Relaxed point defects in WSe4HfCl2 (C2)

Each is one defect in a periodic cell, named by the atoms that it adds and removes. Nearby atoms may have rearranged, and its site needn't be the most stable one. Unless it was free, the lattice is the bulk crystal's, which may come from another functional.

One interstitial W atom (Cl24Hf12Se48W13, charge -5, atomic moments summing to 0.9 μB), loosely relaxed in r2SCAN+rVV10:
97
Lattice="-9.8027 -5.8771 0.0111 -9.8027 5.8771 0.0111 2.5949 0 -19.7535" pbc="T T T"
W -7.167 -5.835 -19.739
W -8.614 -3.082 -19.705
W -5.602 -2.869 -19.734
W -7.265 0.063 -19.739
W -13.77 0.308 -19.692
W -10.54 0.591 -19.707
W -10.879 -1.935 -19.59
Se -10.525 -3.934 -18.067
Se -15.29 -1.009 -18.135
Se -5.695 -0.962 -18.057
Se -8.933 -0.905 -18.095
Se -2.387 -0.871 -18.111
Se -7.28 2.018 -18.094
Se -8.827 5.004 -18.081
Se -7.1 -3.97 -17.981
Se -3.948 -3.701 -18.024
Se -4.11 1.888 -18.02
Se -10.479 2.313 -17.953
Se -12.106 -0.512 -17.944
Se -16.975 -0.048 -14.954
Se -3.917 -0.047 -14.969
Se -10.418 -0.03 -14.942
Cl -11.687 -3.345 -14.355
Cl -5.155 -3.349 -14.358
Cl -8.417 -2.612 -14.36
Cl -11.688 3.27 -14.351
Cl -5.152 3.266 -14.363
Cl -8.419 2.532 -14.348
Se -12.48 -0.035 -13.684
Se -5.953 -0.039 -13.672
Se 0.592 -0.04 -13.694
Hf -7.204 -4.254 -12.83
Hf -10.473 -1.702 -12.826
Hf -3.944 -1.707 -12.832
Hf -10.474 1.63 -12.818
Hf -3.942 1.628 -12.836
Hf -7.203 4.174 -12.825
Se -14.996 -0.039 -12.16
Se -1.94 -0.038 -12.178
Se -8.465 -0.039 -12.15
Cl -9.275 -3.378 -11.41
Cl -12.544 -2.577 -11.407
Cl -6.009 -2.58 -11.41
Cl -12.545 2.5 -11.402
Cl -6.005 2.502 -11.408
Cl -9.274 3.301 -11.402
Se -4.029 -0.038 -10.652
Se -17.099 -0.038 -10.631
Se -10.566 -0.041 -10.642
Se -12.916 -0.043 -9.055
Se -6.373 -0.039 -9.077
Se 0.157 -0.041 -9.085
Cl -7.675 -3.383 -8.317
Cl -10.941 -2.579 -8.3
Cl -4.401 -2.588 -8.319
Cl -10.939 2.497 -8.305
Cl -4.4 2.502 -8.303
Cl -7.669 3.295 -8.312
Se -8.481 -0.044 -7.561
Se -1.946 -0.041 -7.557
Se -15.004 -0.044 -7.536
Hf -9.741 -4.256 -6.889
Hf -13.002 -1.707 -6.868
Hf -6.469 -1.713 -6.907
Hf -13.001 1.627 -6.877
Hf -6.473 1.622 -6.893
Hf -9.738 4.17 -6.892
Se -17.533 -0.042 -6.033
Se -10.99 -0.04 -6.033
Se -4.459 -0.047 -6.047
Cl -5.257 -3.351 -5.369
Cl -8.528 -2.615 -5.366
Cl -8.529 2.523 -5.37
Cl -11.793 3.272 -5.355
Cl -5.262 3.261 -5.351
Cl -11.79 -3.353 -5.349
Se -6.516 -0.063 -4.782
Se 0.041 -0.049 -4.765
Se -13.032 -0.033 -4.736
Se -6.863 1.879 -1.981
Se -13.097 2.267 -1.762
Se -9.715 -3.948 -1.716
Se -6.548 -3.744 -1.685
Se -8.326 -0.987 -1.69
Se -4.981 -0.903 -1.68
Se -1.601 -0.893 -1.687
Se -3.207 1.927 -1.685
Se -9.93 1.988 -1.661
Se -14.734 -0.662 -1.593
Se -8.079 4.907 -1.587
Se -11.565 -0.946 -1.531
W -5.276 2.273 -0.202
W -4.907 -2.772 0.005
W -6.718 -0.032 -0.019
W -3.268 0.032 -0.036
W -8.205 2.845 -0.04
W -11.486 3.096 0.007

One interstitial Se atom (Cl24Hf12Se49W12, charge +2), loosely relaxed in r2SCAN+rVV10:
97
Lattice="-9.8027 -5.8771 0.0111 -9.8027 5.8771 0.0111 2.5949 0 -19.7535" pbc="T T T"
Se -12.062 -0.956 -18.507
Se -10.4 -3.908 -18.296
Se -7.153 -3.868 -18.268
Se -2.231 -0.939 -18.275
Se -3.869 2.002 -18.276
Se -8.783 4.949 -18.259
Se -15.332 -0.925 -18.241
Se -8.761 -0.947 -18.242
Se -5.498 -0.934 -18.248
Se -13.689 2.015 -18.232
Se -10.398 2.018 -18.239
Se -7.134 2.017 -18.247
Se -12.197 -1.89 -16.351
Se -10.772 -0.383 -15.226
Se -17.159 -0.064 -14.992
Se -4.047 -0.038 -14.984
Cl -5.252 -3.406 -14.374
Cl -8.55 -2.583 -14.324
Cl -8.661 2.479 -14.282
Cl -11.794 3.298 -14.271
Cl -5.272 3.282 -14.349
Cl -11.757 -3.529 -14.176
Se -6.015 -0.057 -13.725
Se 0.553 -0.051 -13.639
Se -12.338 0.088 -13.545
Hf -7.293 -4.209 -12.875
Hf -4.092 -1.752 -12.861
Hf -7.283 4.142 -12.853
Hf -10.588 -1.784 -12.768
Hf -4.105 1.643 -12.811
Hf -10.564 1.924 -12.572
Se -8.722 0.033 -12.21
Se -15.123 -0.043 -12.107
Se -2.144 -0.059 -12.005
Cl -6.124 -2.564 -11.41
Cl -12.662 -2.55 -11.363
Cl -6.146 2.467 -11.389
Cl -9.35 -3.377 -11.343
Cl -12.672 2.508 -11.283
Cl -9.301 3.402 -11.179
Se -4.091 -0.063 -10.714
Se -17.005 -0.021 -10.725
Se -10.449 -0.022 -10.634
Se -13.07 -0.049 -8.818
Se -6.559 -0.049 -8.831
Se 0.006 -0.037 -8.831
Cl -7.717 -3.389 -8.18
Cl -10.987 -2.576 -8.181
Cl -4.45 -2.58 -8.186
Cl -10.98 2.484 -8.169
Cl -4.451 2.481 -8.184
Cl -7.706 3.309 -8.168
Se -14.987 -0.048 -7.484
Se -8.456 -0.046 -7.468
Se -1.914 -0.047 -7.504
Hf -9.76 -4.195 -6.705
Hf -13.031 -1.773 -6.699
Hf -6.494 -1.772 -6.706
Hf -13.031 1.676 -6.697
Hf -6.493 1.674 -6.704
Hf -9.756 4.113 -6.697
Se -17.614 -0.039 -5.897
Se -11.086 -0.046 -5.899
Se -4.546 -0.048 -5.919
Cl -11.799 -3.393 -5.212
Cl -5.264 -3.393 -5.215
Cl -8.537 -2.581 -5.202
Cl -8.532 2.488 -5.206
Cl -11.806 3.299 -5.202
Cl -5.271 3.295 -5.206
Se -13.03 -0.058 -4.605
Se -6.48 -0.058 -4.612
Se 0.048 -0.046 -4.624
Se -3.181 1.974 -1.884
Se -9.733 -3.864 -1.807
Se -6.489 -3.846 -1.841
Se -4.836 -0.961 -1.813
Se -14.646 -0.916 -1.787
Se -11.335 -0.933 -1.825
Se -8.116 -0.932 -1.806
Se -1.57 -0.949 -1.832
Se -12.997 2.026 -1.818
Se -9.745 2.001 -1.799
Se -6.504 1.985 -1.848
Se -8.121 4.931 -1.838
W -9.745 -5.83 -0.167
W -11.383 -2.879 -0.174
W -8.095 -2.871 -0.152
W -4.84 -2.905 -0.157
W -3.19 0.048 -0.19
W -16.362 0.109 -0.178
W -12.923 0.098 -0.174
W -6.474 0.052 -0.169
W -4.827 2.9 -0.239
W -8.1 3.008 -0.161
W -9.73 0.053 -0.138
W -11.376 3.004 -0.148

One interstitial Se atom (Cl24Hf12Se49W12, charge -2), relaxed in r2SCAN+rVV10:
97
Lattice="-9.8027 -5.8771 0.0111 -9.8027 5.8771 0.0111 2.5949 0 -19.7535" pbc="T T T"
Se -10.475 -3.875 -18.082
Se -7.209 -3.874 -18.089
Se -15.371 -0.939 -18.088
Se -12.115 -0.94 -18.09
Se -8.84 -0.936 -18.091
Se -5.581 -0.941 -18.094
Se -2.304 -0.935 -18.097
Se -13.742 2.002 -18.076
Se -10.474 2.008 -18.088
Se -7.206 2.005 -18.086
Se -3.94 2.006 -18.094
Se -8.845 4.938 -18.09
Se -16.926 -0.017 -15.128
Se -10.493 -0.019 -15.113
Se -3.985 -0.018 -15.086
Cl -11.746 -3.316 -14.522
Cl -5.187 -3.303 -14.483
Cl -8.451 -2.533 -14.51
Cl -8.457 2.499 -14.507
Cl -11.741 3.284 -14.524
Cl -5.185 3.271 -14.492
Se 0.593 -0.014 -13.93
Se -12.465 -0.015 -13.841
Se -5.94 -0.015 -13.822
Hf -7.242 -4.209 -13.029
Hf -10.514 -1.738 -13.012
Hf -10.513 1.706 -13.01
Hf -7.243 4.179 -13.034
Hf -3.967 -1.694 -12.93
Hf -3.967 1.665 -12.931
Se -1.877 -0.015 -12.48
Se -15.069 -0.018 -12.291
Se -8.56 -0.017 -12.211
Cl -9.318 -3.393 -11.567
Cl -9.317 3.363 -11.566
Cl -6.054 -2.602 -11.527
Cl -12.559 -2.54 -11.518
Cl -12.557 2.511 -11.518
Cl -6.055 2.572 -11.533
Se -10.488 -0.016 -10.883
Se -16.969 -0.015 -10.828
Se -4.367 -0.014 -10.825
Se -1.968 -0.006 -9.877
Se -6.574 0.001 -8.896
Se 0.428 0.002 -8.926
Se -13.055 0.004 -8.845
Cl -7.687 -3.285 -8.207
Cl -10.986 -2.522 -8.211
Cl -4.422 -2.494 -8.172
Cl -10.983 2.529 -8.21
Cl -4.424 2.504 -8.173
Cl -7.685 3.294 -8.208
Se -14.983 0.005 -7.518
Se -8.473 0.005 -7.435
Se -2.06 0.003 -7.27
Hf -9.775 -4.193 -6.808
Hf -9.774 4.202 -6.806
Hf -13.029 -1.717 -6.717
Hf -6.497 -1.679 -6.706
Hf -13.028 1.726 -6.718
Hf -6.496 1.688 -6.708
Se -17.604 0.006 -5.908
Se -11.077 0.005 -5.887
Se -4.528 0.006 -5.818
Cl -8.553 2.595 -5.251
Cl -5.285 -3.36 -5.232
Cl -11.797 -3.296 -5.207
Cl -8.557 -2.587 -5.249
Cl -11.802 3.303 -5.202
Cl -5.289 3.366 -5.228
Se 0.048 0.004 -4.662
Se -13.05 0 -4.616
Se -6.617 0.002 -4.6
Se -6.542 -3.872 -1.658
Se -4.903 -0.938 -1.653
Se -1.641 -0.935 -1.658
Se -9.809 2.002 -1.656
Se -6.539 2.004 -1.654
Se -3.273 2.002 -1.662
Se -9.808 -3.871 -1.648
Se -14.71 -0.936 -1.642
Se -11.435 -0.94 -1.643
Se -8.179 -0.938 -1.645
Se -13.076 2.008 -1.644
Se -8.167 4.936 -1.65
W -9.804 -5.822 0.006
W -14.705 -2.886 0.011
W -11.441 -2.886 0.01
W -8.172 -2.887 0.007
W -4.906 -2.883 0.003
W -16.339 0.059 0.012
W -13.073 0.057 0.011
W -9.806 0.059 0.008
W -6.538 0.056 0.004
W -3.27 0.058 -0.001
W -11.437 2.994 0.007
W -8.171 2.99 0.003

One interstitial Se atom (Cl24Hf12Se49W12, charge -4), relaxed in r2SCAN+rVV10:
97
Lattice="-9.8027 -5.8771 0.0111 -9.8027 5.8771 0.0111 2.5949 0 -19.7535" pbc="T T T"
W -8.853 -2.877 -19.662
W -5.609 2.999 -19.653
W -12.123 -2.642 -19.422
Se -2.338 0.943 -18.414
Se -2.333 -1.592 -18.158
Se -5.529 -1.069 -18.203
Se -13.842 1.889 -18.235
Se -10.424 1.898 -18.238
Se -8.941 4.826 -18.185
Se -7.227 -3.955 -18.13
Se -15.488 -0.859 -18.128
Se -8.77 -0.868 -18.138
Se -7.224 1.91 -18.114
Se -12.135 -0.649 -18.01
Se -10.324 -3.205 -17.602
Se -4.109 2.694 -17.615
Se -10.377 0.022 -15.053
Se -3.961 0.046 -15.128
Se -17.069 0.014 -14.992
Cl -11.695 3.388 -14.484
Cl -11.714 -3.335 -14.448
Cl -5.179 -3.308 -14.448
Cl -8.41 -2.553 -14.384
Cl -8.425 2.609 -14.379
Cl -5.202 3.372 -14.388
Se -12.489 0.027 -13.84
Se -5.914 0.027 -13.795
Se 0.634 0.027 -13.646
Hf -10.498 -1.672 -12.985
Hf -3.958 -1.67 -13.008
Hf -10.499 1.727 -12.988
Hf -3.959 1.723 -12.979
Hf -7.191 -4.191 -12.824
Hf -7.192 4.244 -12.805
Se -14.987 0.036 -12.211
Se -1.986 0.022 -12.211
Se -8.541 0.029 -12.135
Cl -9.291 -3.271 -11.452
Cl -12.553 -2.507 -11.509
Cl -5.996 -2.45 -11.479
Cl -6 2.503 -11.45
Cl -12.554 2.563 -11.531
Cl -9.295 3.325 -11.445
Se -10.526 0.026 -10.858
Se -3.911 0.015 -10.85
Se -17.138 0.033 -10.573
Se 0.169 0.026 -9.139
Se -13.07 0.021 -8.903
Se -6.477 0.014 -8.843
Cl -7.69 -3.266 -8.256
Cl -10.987 -2.469 -8.272
Cl -10.99 2.505 -8.267
Cl -7.694 3.314 -8.271
Cl -4.428 -2.5 -8.198
Cl -4.433 2.537 -8.217
Se -14.994 0.015 -7.547
Se -8.446 0.019 -7.549
Se -1.99 0.018 -7.514
Hf -9.79 -4.197 -6.902
Hf -9.79 4.237 -6.907
Hf -13.021 -1.692 -6.77
Hf -13.023 1.715 -6.758
Hf -6.484 -1.675 -6.704
Hf -6.486 1.724 -6.726
Se -17.621 0.023 -6.064
Se -11.06 0.015 -5.963
Se -4.491 0.024 -5.875
Cl -5.279 -3.363 -5.258
Cl -11.802 -3.308 -5.301
Cl -8.56 -2.571 -5.315
Cl -8.559 2.61 -5.332
Cl -11.807 3.334 -5.298
Cl -5.285 3.39 -5.265
Se -13.014 -0.014 -4.66
Se 0.064 0.012 -4.746
Se -6.586 0.037 -4.643
Se -4.921 -1.345 -1.972
Se -6.68 -4.086 -1.832
Se -8.221 -1.081 -1.805
Se -1.642 -1.077 -1.809
Se -12.972 1.815 -1.795
Se -9.992 -3.952 -1.701
Se -14.728 -1.085 -1.663
Se -11.411 -1.052 -1.662
Se -9.669 1.923 -1.697
Se -8.239 4.816 -1.66
Se -6.444 1.86 -1.312
Se -3.408 1.855 -1.325
W -6.387 -0.49 -0.161
W -3.467 -0.489 -0.159
W -14.735 2.682 -0.216
W -8.262 -3.008 -0.131
W -16.389 -0.02 -0.065
W -13.064 -0.02 -0.062
W -9.733 0 -0.068
W -0.12 0.003 -0.079
W -11.381 2.882 -0.109

One interstitial Se atom (Cl24Hf12Se49W12, charge -1, atomic moments summing to 0.7 μB), relaxed in r2SCAN+rVV10:
97
Lattice="-9.8027 -5.8771 0.0111 -9.8027 5.8771 0.0111 2.5949 0 -19.7535" pbc="T T T"
Se -10.475 -3.873 -18.082
Se -7.207 -3.87 -18.091
Se -15.371 -0.936 -18.088
Se -12.115 -0.939 -18.092
Se -8.839 -0.933 -18.091
Se -5.582 -0.94 -18.099
Se -2.303 -0.933 -18.099
Se -13.742 2.003 -18.077
Se -10.473 2.01 -18.09
Se -7.206 2.006 -18.086
Se -3.938 2.008 -18.097
Se -8.846 4.939 -18.094
Se -16.992 -0.017 -15.119
Se -10.52 -0.019 -15.121
Se -4.008 -0.017 -15.13
Cl -11.769 -3.318 -14.539
Cl -5.225 -3.329 -14.521
Cl -8.479 -2.534 -14.517
Cl -8.482 2.501 -14.514
Cl -11.763 3.287 -14.542
Cl -5.222 3.298 -14.526
Se -5.961 -0.014 -13.865
Se 0.564 -0.014 -13.894
Se -12.48 -0.014 -13.836
Hf -7.281 -4.194 -13.031
Hf -10.536 -1.736 -13.019
Hf -4.003 -1.723 -13.001
Hf -10.534 1.706 -13.017
Hf -4.003 1.694 -12.999
Hf -7.281 4.165 -13.034
Se -1.948 -0.015 -12.481
Se -15.114 -0.016 -12.282
Se -8.58 -0.016 -12.214
Cl -9.337 -3.384 -11.558
Cl -6.07 2.563 -11.551
Cl -9.337 3.355 -11.557
Cl -12.586 -2.552 -11.537
Cl -6.07 -2.591 -11.548
Cl -12.585 2.523 -11.539
Se -17.017 -0.014 -10.85
Se -10.504 -0.016 -10.887
Se -4.339 -0.014 -10.901
Se -1.968 -0.004 -9.873
Se -6.525 -0.001 -8.876
Se 0.402 0 -8.851
Se -13.04 0.001 -8.842
Cl -7.672 -3.298 -8.189
Cl -10.959 -2.537 -8.192
Cl -4.404 -2.505 -8.181
Cl -10.958 2.539 -8.189
Cl -4.404 2.508 -8.182
Cl -7.671 3.301 -8.19
Se -14.963 0.002 -7.515
Se -8.43 0.002 -7.446
Se -1.992 0.001 -7.266
Hf -9.739 -4.167 -6.741
Hf -13.009 -1.719 -6.711
Hf -6.46 -1.696 -6.704
Hf -13.008 1.723 -6.712
Hf -6.46 1.7 -6.707
Hf -9.739 4.17 -6.738
Se -17.582 0.003 -5.864
Se -11.064 0.002 -5.894
Se -4.502 0.003 -5.855
Cl -5.259 -3.359 -5.225
Cl -11.776 -3.301 -5.19
Cl -8.521 -2.563 -5.214
Cl -8.516 2.566 -5.217
Cl -11.78 3.302 -5.185
Cl -5.263 3.362 -5.222
Se -13.023 -0.002 -4.609
Se -6.554 -0.001 -4.609
Se 0.07 0 -4.622
Se -6.541 -3.871 -1.657
Se -1.64 -0.933 -1.655
Se -9.807 2.004 -1.655
Se -6.539 2.007 -1.651
Se -3.272 2.004 -1.661
Se -9.808 -3.868 -1.644
Se -14.71 -0.933 -1.641
Se -11.434 -0.94 -1.64
Se -8.178 -0.936 -1.644
Se -4.901 -0.938 -1.649
Se -13.076 2.01 -1.641
Se -8.165 4.937 -1.644
W -9.804 -5.819 0.007
W -14.704 -2.884 0.011
W -11.441 -2.884 0.012
W -8.169 -2.885 0.006
W -4.906 -2.883 0.004
W -16.338 0.062 0.014
W -13.072 0.059 0.011
W -9.805 0.062 0.008
W -6.538 0.058 0.003
W -3.269 0.062 -0.001
W -11.435 2.994 0.007
W -8.172 2.991 0.005

One interstitial Se atom (Cl24Hf12Se49W12, charge -5, atomic moments summing to 0.7 μB), loosely relaxed in r2SCAN+rVV10:
97
Lattice="-9.8027 -5.8771 0.0111 -9.8027 5.8771 0.0111 2.5949 0 -19.7535" pbc="T T T"
W -8.867 -2.892 -19.636
W -5.621 2.981 -19.633
W -12.139 -2.657 -19.402
Se -2.349 0.927 -18.385
Se -5.538 -1.075 -18.174
Se -13.856 1.875 -18.216
Se -10.439 1.881 -18.214
Se -8.955 4.814 -18.158
Se -7.241 -3.968 -18.104
Se -2.346 -1.603 -18.132
Se -15.496 -0.881 -18.103
Se -8.785 -0.883 -18.11
Se -7.237 1.898 -18.09
Se -12.151 -0.665 -17.992
Se -10.347 -3.223 -17.575
Se -4.118 2.668 -17.589
Se -17.059 0.022 -14.959
Se -10.434 0.032 -14.968
Se -3.943 0.039 -15.018
Cl -11.735 -3.294 -14.351
Cl -5.198 -3.294 -14.395
Cl -11.718 3.361 -14.382
Cl -8.447 -2.545 -14.35
Cl -8.459 2.614 -14.346
Cl -5.215 3.367 -14.346
Se -12.501 0.035 -13.725
Se -5.983 0.032 -13.728
Se 0.578 0.035 -13.655
Hf -10.509 -1.64 -12.856
Hf -3.99 -1.648 -12.906
Hf -10.508 1.709 -12.858
Hf -3.993 1.713 -12.888
Hf -7.232 -4.177 -12.823
Hf -7.237 4.244 -12.807
Se -15.027 0.038 -12.179
Se -8.506 0.034 -12.159
Se -2.003 0.03 -12.158
Cl -9.307 -3.297 -11.409
Cl -12.589 -2.508 -11.431
Cl -6.036 -2.48 -11.434
Cl -6.043 2.544 -11.414
Cl -12.585 2.577 -11.444
Cl -9.312 3.364 -11.401
Se -10.601 0.033 -10.692
Se -4.014 0.026 -10.738
Se -17.124 0.038 -10.615
Se -12.933 0.031 -9.087
Se 0.182 0.032 -9.12
Se -6.405 0.025 -9.007
Cl -10.926 -2.503 -8.351
Cl -7.647 -3.288 -8.319
Cl -4.387 -2.49 -8.314
Cl -4.389 2.545 -8.329
Cl -10.928 2.557 -8.344
Cl -7.65 3.353 -8.328
Se -14.984 0.028 -7.589
Se -8.429 0.029 -7.597
Se -1.942 0.027 -7.577
Hf -9.734 -4.181 -6.924
Hf -12.986 -1.654 -6.917
Hf -12.987 1.7 -6.906
Hf -6.444 1.716 -6.861
Hf -9.734 4.241 -6.925
Hf -6.443 -1.65 -6.845
Se -17.542 0.031 -6.065
Se -11 0.024 -6.081
Se -4.447 0.033 -6.013
Cl -11.772 -3.28 -5.395
Cl -5.234 -3.313 -5.369
Cl -8.517 -2.54 -5.383
Cl -8.516 2.599 -5.393
Cl -11.774 3.327 -5.389
Cl -5.238 3.367 -5.381
Se -12.996 0.007 -4.785
Se 0.052 0.026 -4.799
Se -6.518 0.046 -4.749
Se -4.936 -1.352 -1.949
Se -6.692 -4.095 -1.811
Se -8.23 -1.09 -1.788
Se -1.655 -1.092 -1.786
Se -12.988 1.797 -1.778
Se -10.004 -3.968 -1.677
Se -9.687 1.908 -1.675
Se -14.74 -1.099 -1.647
Se -11.428 -1.067 -1.641
Se -8.254 4.801 -1.643
Se -6.459 1.849 -1.301
Se -3.419 1.847 -1.309
W -14.746 2.675 -0.192
W -8.277 -3.014 -0.106
W -6.4 -0.495 -0.137
W -3.481 -0.495 -0.134
W -0.13 -0.014 -0.052
W -11.399 2.868 -0.084
W -16.403 -0.034 -0.047
W -13.078 -0.032 -0.04
W -9.747 -0.015 -0.043

One interstitial Cl atom (Cl25Hf12Se48W12, charge +1), loosely relaxed in r2SCAN+rVV10:
97
Lattice="-9.8027 -5.8771 0.0111 -9.8027 5.8771 0.0111 2.5949 0 -19.7535" pbc="T T T"
Se -15.327 -0.758 -18.267
Se -3.885 -3.69 -18.152
Se -12.075 -0.777 -18.151
Se -10.445 -3.707 -18.116
Se -7.173 -3.693 -18.115
Se -8.808 -0.774 -18.111
Se -5.543 -0.792 -18.141
Se -2.27 -0.783 -18.122
Se 0.975 -0.779 -18.128
Se -3.891 2.14 -18.113
Se -10.441 2.164 -18.13
Se -7.177 2.152 -18.102
Se -14.604 -0.292 -15.975
Se -16.819 -0.191 -15.126
Se -10.705 -0.127 -15.018
Se -4.152 -0.117 -14.951
Cl -8.645 -2.727 -14.471
Cl -8.675 2.467 -14.462
Cl -5.368 -3.376 -14.388
Cl -2.092 2.343 -14.367
Cl -11.891 3.27 -14.379
Cl -5.43 3.015 -14.328
Se -12.668 -0.12 -13.748
Se -6.088 -0.157 -13.639
Cl 0.541 -0.133 -13.581
Hf -7.367 -4.304 -12.977
Hf -10.675 -1.884 -12.929
Hf -10.677 1.628 -12.928
Hf -7.383 4.002 -12.937
Hf -4.132 -1.833 -12.842
Hf -4.138 1.546 -12.796
Se -8.719 -0.125 -12.168
Se -15.242 -0.149 -12.111
Se -2.188 -0.143 -11.978
Cl -9.432 -3.495 -11.494
Cl -9.449 3.24 -11.471
Cl -6.209 -2.716 -11.436
Cl -12.719 -2.632 -11.406
Cl -12.714 2.371 -11.417
Cl -6.219 2.425 -11.384
Se -10.654 -0.13 -10.856
Se -17.181 -0.126 -10.822
Se -4.147 -0.156 -10.699
Se -13.158 -0.053 -8.802
Se -6.632 -0.055 -8.813
Se -0.072 -0.052 -8.818
Cl -7.8 -3.395 -8.164
Cl -11.063 -2.577 -8.158
Cl -4.537 -2.587 -8.162
Cl -11.064 2.48 -8.16
Cl -4.532 2.482 -8.161
Cl -7.799 3.296 -8.163
Se -15.066 -0.051 -7.454
Se -8.538 -0.049 -7.462
Se -1.99 -0.049 -7.483
Hf -9.84 -4.203 -6.684
Hf -13.111 -1.769 -6.672
Hf -6.58 -1.77 -6.682
Hf -13.11 1.673 -6.677
Hf -6.578 1.672 -6.687
Hf -9.842 4.108 -6.681
Se -17.697 -0.046 -5.878
Se -11.164 -0.046 -5.886
Se -4.633 -0.047 -5.896
Cl -11.884 -3.399 -5.187
Cl -5.347 -3.394 -5.191
Cl -8.621 -2.581 -5.18
Cl -8.616 2.484 -5.188
Cl -11.889 3.303 -5.183
Cl -5.354 3.296 -5.184
Se -13.09 -0.048 -4.565
Se -6.559 -0.049 -4.575
Se -0.021 -0.049 -4.583
Se -13.038 -3.714 -1.673
Se -9.784 -3.7 -1.699
Se -6.497 -3.687 -1.727
Se -14.663 -0.786 -1.694
Se -11.389 -0.782 -1.675
Se -8.147 -0.772 -1.671
Se -4.857 -0.771 -1.69
Se -1.621 -0.775 -1.686
Se -6.499 2.147 -1.7
Se -13.026 2.165 -1.677
Se -9.775 2.153 -1.688
Se -17.939 -0.786 -1.639
W -16.256 0.264 -0.061
W -9.818 -5.615 -0.033
W -14.682 -2.732 -0.027
W -11.4 -2.716 -0.017
W -8.136 -2.735 -0.045
W -4.867 -2.71 -0.048
W -13.028 0.207 -0.033
W -9.779 0.222 -0.015
W -6.49 0.212 -0.028
W -3.241 0.215 -0.025
W -8.124 3.082 -0.026
W -11.39 3.155 -0.017

One interstitial Cl atom (Cl25Hf12Se48W12, charge -1), relaxed in r2SCAN+rVV10:
97
Lattice="-9.8027 -5.8771 0.0111 -9.8027 5.8771 0.0111 2.5949 0 -19.7535" pbc="T T T"
Se -2.38 -1.016 -18.26
Se -10.52 -3.91 -18.205
Se -7.255 -3.911 -18.191
Se -15.426 -0.981 -18.169
Se -12.155 -0.983 -18.184
Se -8.888 -0.982 -18.184
Se -5.615 -0.98 -18.197
Se -3.979 1.948 -18.199
Se -13.789 1.962 -18.184
Se -10.533 1.966 -18.193
Se -7.261 1.959 -18.175
Se -8.906 4.902 -18.191
Cl -1.308 0.093 -15.736
Se -3.764 0.038 -15.07
Se -17.111 0.029 -14.99
Se -10.497 0.031 -14.966
Cl -5.172 -3.347 -14.408
Cl -11.761 -3.151 -14.357
Cl -11.731 3.254 -14.359
Cl -5.179 3.406 -14.411
Cl -8.443 -2.513 -14.34
Cl -8.439 2.57 -14.339
Se -5.865 0.027 -13.752
Se -12.403 0.043 -13.613
Se 0.705 0.03 -13.5
Hf -3.936 -1.669 -12.962
Hf -3.943 1.736 -12.961
Hf -7.181 -4.13 -12.865
Hf -7.182 4.19 -12.866
Hf -10.472 -1.681 -12.827
Hf -10.469 1.75 -12.831
Se -1.965 0.037 -12.154
Se -15.03 0.028 -12.106
Se -8.501 0.032 -12.049
Cl -9.231 -3.312 -11.358
Cl -12.523 -2.534 -11.379
Cl -5.962 -2.491 -11.426
Cl -5.967 2.545 -11.424
Cl -12.518 2.601 -11.38
Cl -9.229 3.374 -11.359
Se -3.888 0.029 -10.816
Se -16.883 0.029 -10.685
Se -10.438 0.033 -10.711
Se -13.063 -0.033 -8.817
Se -6.513 -0.035 -8.826
Se 0.012 -0.034 -8.829
Cl -7.704 -3.39 -8.155
Cl -10.971 -2.56 -8.157
Cl -4.436 -2.558 -8.168
Cl -10.973 2.491 -8.152
Cl -4.437 2.49 -8.166
Cl -7.702 3.323 -8.16
Se -14.978 -0.036 -7.477
Se -8.44 -0.036 -7.499
Se -1.911 -0.036 -7.503
Hf -9.763 -4.198 -6.693
Hf -13.028 -1.752 -6.692
Hf -6.491 -1.751 -6.701
Hf -13.03 1.68 -6.691
Hf -6.492 1.68 -6.704
Hf -9.761 4.127 -6.692
Se -17.62 -0.034 -5.859
Se -11.085 -0.036 -5.873
Se -4.548 -0.035 -5.881
Cl -11.81 -3.385 -5.199
Cl -5.274 -3.383 -5.206
Cl -8.548 -2.566 -5.199
Cl -8.543 2.491 -5.205
Cl -11.815 3.309 -5.193
Cl -5.279 3.307 -5.203
Se -13.037 -0.045 -4.591
Se -6.505 -0.041 -4.604
Se 0.031 -0.044 -4.603
Se -6.604 -3.936 -1.77
Se -8.236 -0.979 -1.755
Se -4.944 -0.993 -1.771
Se -1.688 -0.977 -1.751
Se -6.593 1.975 -1.751
Se -3.323 1.96 -1.768
Se -9.856 -3.917 -1.741
Se -14.761 -0.973 -1.736
Se -11.477 -0.983 -1.735
Se -13.111 1.958 -1.748
Se -9.856 1.959 -1.743
Se -8.214 4.885 -1.729
W -11.487 -2.926 -0.097
W -8.216 -2.928 -0.1
W -4.962 -2.949 -0.131
W -16.39 0.013 -0.077
W -13.116 0.013 -0.088
W -9.853 0.016 -0.084
W -6.591 0.009 -0.124
W -3.327 0.014 -0.107
W -0.051 0.012 -0.098
W -8.223 2.945 -0.082
W -11.486 2.951 -0.088
W -4.949 2.952 -0.105
